Relaxed surfaces of Ti2AlN (P63/mmc)

Miller indices refer to the conventional cell with roughly a = 3.0 Å, c = 13.6 Å. A slab's termination, or an adsorbate's site, needn't be the most stable one. Unless it was free, the lattice is the bulk crystal's, which may come from another functional.

A (10-13) slab (20 Al, 20 N and 40 Ti atoms), relaxed in r2SCAN:
80
Lattice="2.9763 0 0 0 31.3275 0 0 0 25.908" pbc="T T F"
N 0 5.764 7.419
Ti 0 4.096 8.286
Ti 1.488 19.737 8.323
Ti 1.488 6.485 8.38
Al 1.488 9.356 8.362
N 1.488 13.143 8.397
Ti 0 14.523 8.439
Al 0 24.925 8.374
N 0 28.747 8.358
Ti 1.488 30.132 8.387
Al 0 1.149 8.678
Ti 0 11.768 8.685
Ti 0 22.087 8.651
Ti 1.488 27.378 8.667
Al 1.488 16.866 8.752
N 1.488 4.675 9.522
N 0 20.292 9.598
Al 0 8.045 10.44
Ti 1.488 2.767 10.462
Ti 0 18.456 10.545
Al 1.488 23.677 10.51
Ti 0 28.946 10.54
Ti 1.488 13.315 10.584
N 0 11.865 10.732
N 1.488 27.497 10.708
Ti 0 5.246 10.847
Ti 1.488 10.441 10.919
Ti 1.488 20.9 10.907
Ti 0 26.069 10.91
Al 1.488 31.314 10.899
Al 0 15.671 10.974
N 0 3.372 11.78
N 1.488 19.04 11.875
Ti 0 1.519 12.727
Al 1.488 6.756 12.718
Ti 0 12.033 12.804
Ti 1.488 17.188 12.809
Al 0 22.422 12.772
Ti 1.488 27.689 12.769
N 1.488 10.574 12.954
N 0 26.238 12.954
Ti 1.488 3.959 13.099
Ti 0 9.115 13.104
Ti 1.488 24.786 13.138
Al 0 30.053 13.135
Al 1.488 14.392 13.19
Ti 0 19.628 13.181
N 1.488 2.107 14.033
N 0 17.775 14.128
Al 0 5.476 14.934
Ti 1.488 0.248 15.001
Ti 1.488 10.707 14.989
Al 1.488 21.161 15.009
Ti 0 26.407 14.998
Ti 0 15.901 15.061
N 0 9.283 15.176
N 1.488 24.978 15.199
Ti 1.488 7.833 15.324
Ti 0 2.692 15.363
Ti 1.488 18.381 15.446
Ti 0 23.529 15.368
Al 1.488 28.798 15.398
Al 0 13.103 15.468
N 0 0.855 16.31
N 1.488 16.473 16.386
Al 1.488 4.282 17.156
Ti 0 9.38 17.223
Al 0 19.999 17.23
Ti 1.488 25.097 17.241
Ti 0 30.388 17.257
Ti 0 6.624 17.469
N 1.488 8.005 17.511
Al 1.488 11.791 17.546
Ti 1.488 14.663 17.528
Ti 1.488 22.343 17.521
Al 0 27.55 17.534
Ti 1.488 1.411 17.585
Ti 0 17.052 17.622
N 0 23.728 17.55
N 0 15.384 18.489

A (10-12) slab (10 Al, 10 N and 20 Ti atoms), relaxed in r2SCAN:
40
Lattice="2.9763 0 0 0 14.5648 0 0 0 26.7751" pbc="T T F"
Ti 0 4.516 7.528
Al 0 1.797 8.238
Ti 1.488 14.039 8.299
N 1.488 5.438 8.456
N 0 12.673 8.478
Ti 1.488 11.372 8.99
Al 0 8.968 9.067
Ti 1.488 3.693 9.738
Ti 0 6.179 9.676
Al 1.488 1.038 10.625
Ti 0 13.222 10.606
N 0 4.538 10.955
N 1.488 11.819 10.989
Al 1.488 8.018 11.328
Ti 0 10.447 11.404
Ti 0 2.853 12.183
Ti 1.488 5.33 12.158
Al 0 0.15 13.008
Ti 1.488 12.328 13
N 1.488 3.633 13.388
N 0 10.915 13.388
Al 0 7.116 13.767
Ti 1.488 9.503 13.775
Ti 1.488 1.936 14.617
Ti 0 4.413 14.592
Ti 0 11.384 15.371
Al 1.488 13.813 15.448
N 0 2.728 15.82
N 1.488 10.012 15.786
Al 1.488 6.228 16.15
Ti 0 8.609 16.169
Ti 1.488 3.573 17.037
Ti 0 1.087 17.099
Al 0 12.863 17.708
Ti 1.488 10.459 17.785
N 1.488 1.828 18.319
N 0 9.158 18.298
Al 0 5.469 18.537
Ti 1.488 7.792 18.476
Ti 0 2.75 19.247

A (10-13) slab (10 Al, 10 N and 20 Ti atoms), relaxed in r2SCAN with the first 16 atoms held:
40
Lattice="2.9763 0 0 1.4882 15.6638 0 0 0 24.9889" pbc="T T F"
N 2.976 3.378 10.914
Ti 2.976 1.516 11.833
Al 1.488 6.764 11.848
Ti 2.976 12.012 11.863
N 1.488 10.574 12.035
Ti 1.488 3.968 12.237
Ti 2.976 9.136 12.207
Al 1.488 14.384 12.222
N 1.488 2.106 13.156
Ti 1.488 0.244 14.075
Al 2.976 5.491 14.09
Ti 1.488 10.739 14.105
N 2.976 9.301 14.277
Ti 1.488 7.864 14.448
Ti 2.976 2.695 14.478
Al 2.976 13.111 14.463
Ti 2.976 4.088 7.377
Al 1.488 9.286 7.447
N 1.488 13.117 7.447
Ti 2.976 14.5 7.484
Ti 1.488 6.442 7.713
Ti 2.976 11.743 7.749
Al 2.976 1.195 7.79
N 1.488 4.642 8.653
Ti 1.488 2.796 9.585
Al 2.976 8.025 9.582
Ti 1.488 13.295 9.63
N 2.976 11.846 9.793
Al 1.488 -0.001 10.006
Ti 2.976 5.244 9.965
Ti 1.488 10.417 9.986
N 2.976 0.801 15.411
Al 1.488 4.315 16.279
Ti 2.976 9.417 16.328
Ti 1.488 1.381 16.649
Ti 2.976 6.661 16.597
N 1.488 8.045 16.631
Al 1.488 11.832 16.619
Ti 1.488 14.662 16.553
N 2.976 15.381 17.515

A (30-32) slab (24 Al, 24 N and 48 Ti atoms), relaxed in r2SCAN with the first 44 atoms held:
96
Lattice="2.9763 0 0 0 41.1898 0 0 0 27.2062" pbc="T T F"
Ti 0 27.971 11.332
Ti 1.488 34.836 11.332
Al 1.488 9.598 11.612
Al 0 16.463 11.612
Ti 0 32.416 11.893
Ti 1.488 39.281 11.893
N 0 6.112 12.038
N 1.488 26.707 12.038
Ti 1.488 14.133 12.184
Ti 0 20.998 12.184
Al 1.488 2.626 12.465
Al 0 36.951 12.465
Ti 1.488 18.578 12.745
Ti 0 25.443 12.745
N 0 12.87 12.891
N 1.488 33.465 12.891
Ti 0 0.296 13.037
Ti 1.488 7.161 13.037
Al 1.488 23.113 13.317
Al 0 29.978 13.317
Ti 0 4.741 13.597
Ti 1.488 11.606 13.597
N 0 19.627 13.743
N 1.488 40.222 13.743
Ti 1.488 27.648 13.889
Ti 0 34.513 13.889
Al 0 9.276 14.17
Al 1.488 16.141 14.17
Ti 1.488 32.093 14.45
Ti 0 38.958 14.45
N 1.488 5.79 14.596
N 0 26.384 14.596
Ti 0 13.811 14.742
Ti 1.488 20.676 14.742
Al 0 2.303 15.022
Al 1.488 36.628 15.022
Ti 0 18.256 15.302
Ti 1.488 25.121 15.302
N 1.488 12.547 15.448
N 0 33.142 15.448
Ti 0 6.838 15.594
Ti 1.488 41.163 15.594
Al 0 22.791 15.874
Al 1.488 29.656 15.874
Al 1.488 3.252 7.545
Ti 0 0.926 8.058
Al 0 30.604 8.405
N 1.488 40.826 8.537
Ti 0 5.376 8.619
Ti 1.488 28.271 8.904
Al 1.488 16.767 9.22
Ti 0 39.669 9.344
N 1.488 6.503 9.413
N 0 26.978 9.38
Ti 1.488 32.741 9.473
Ti 0 14.424 9.744
Al 0 2.943 9.969
Al 1.488 37.341 9.988
N 1.488 13.135 10.239
Ti 1.488 25.821 10.19
Ti 0 18.91 10.316
N 0 33.83 10.286
Ti 1.488 0.636 10.495
Ti 0 7.434 10.472
Al 0 23.5 10.841
Al 1.488 30.297 10.825
Ti 0 11.973 11.039
Ti 1.488 5.045 11.051
N 1.488 19.993 11.136
N 0 40.545 11.191
Ti 0 11.266 16.14
Ti 1.488 4.459 16.165
N 1.488 19.289 16.299
Ti 0 27.287 16.448
N 0 39.994 16.385
Ti 1.488 34.208 16.464
Al 1.488 8.953 16.666
Al 0 15.806 16.708
Ti 1.488 38.707 16.888
Ti 0 31.805 17.019
N 0 5.388 17.227
N 1.488 26.131 17.244
Ti 1.488 13.434 17.296
Ti 0 20.358 17.316
Al 0 36.423 17.493
Ti 0 24.845 17.748
Ti 1.488 17.952 17.868
Ti 1.488 6.517 18.02
N 0 12.27 18.09
N 1.488 32.73 18.087
Al 1.488 22.566 18.351
Ti 1.488 10.979 18.574
Ti 0 33.861 18.776
N 0 18.875 18.936
Al 0 8.65 19.086
Ti 1.488 20.004 19.628

A (20-23) slab (18 Al, 18 N and 36 Ti atoms), relaxed in r2SCAN with the first 25 atoms held:
72
Lattice="2.9763 0 0 1.4882 28.3201 0 0 0 27.1065" pbc="T T F"
N 2.976 26.209 11.594
Ti 1.488 6.031 12.119
Al 2.976 15.442 12.111
Ti 1.488 24.853 12.103
N 1.488 18.953 12.214
Ti 2.976 3.554 12.309
Ti 1.488 13.053 12.326
Al 2.976 22.463 12.318
N 2.976 11.697 12.834
Ti 1.488 10.341 13.342
Al 2.976 0.93 13.351
Ti 2.976 19.839 13.359
N 1.488 4.441 13.454
Ti 1.488 17.362 13.549
Al 2.976 7.951 13.557
Ti 2.976 26.861 13.566
N 1.488 25.505 14.074
Ti 2.976 5.327 14.599
Al 1.488 14.738 14.591
Ti 2.976 24.149 14.582
N 2.976 18.249 14.694
Ti 1.488 2.85 14.789
Ti 2.976 12.349 14.805
Al 1.488 21.76 14.797
N 1.488 10.993 15.314
Ti 2.976 4.955 7.582
N 1.488 5.966 8.439
Al 2.976 2.228 8.468
Ti 2.976 28.215 8.725
Ti 1.488 18.664 8.794
N 1.488 26.863 9.014
Ti 2.976 6.712 9.634
N 2.976 19.652 9.647
Ti 2.976 25.605 9.636
Al 1.488 16.001 9.704
Ti 1.488 4.247 9.812
Al 1.488 23.197 9.932
Ti 2.976 13.675 9.953
N 1.488 12.329 10.259
Ti 1.488 20.489 10.808
Al 1.488 1.635 10.904
Ti 2.976 11.072 10.875
N 2.976 5.154 10.982
Al 1.488 8.653 11.108
Ti 2.976 18.021 11.062
Ti 1.488 27.572 11.092
Ti 2.976 9.631 15.808
Ti 1.488 19.175 15.824
Al 1.488 0.242 15.869
N 2.976 3.732 15.941
Al 1.488 7.257 16.002
Ti 1.488 26.143 16.016
Ti 2.976 16.717 16.099
N 2.976 24.811 16.544
Al 2.976 14.008 16.972
Ti 1.488 4.677 17.088
Ti 1.488 23.446 17.05
N 1.488 17.559 17.248
Al 2.976 21.095 17.21
Ti 1.488 11.614 17.264
Ti 2.976 2.21 17.351
N 2.976 10.358 17.886
Ti 1.488 9.014 18.18
Ti 2.976 18.524 18.208
Al 1.488 27.806 18.214
Al 2.976 6.697 18.427
N 1.488 3.045 18.508
Ti 2.976 25.413 18.502
N 1.488 24.155 19.129
Ti 2.976 4.04 19.356
Ti 2.976 22.806 19.411
Al 1.488 20.446 19.589
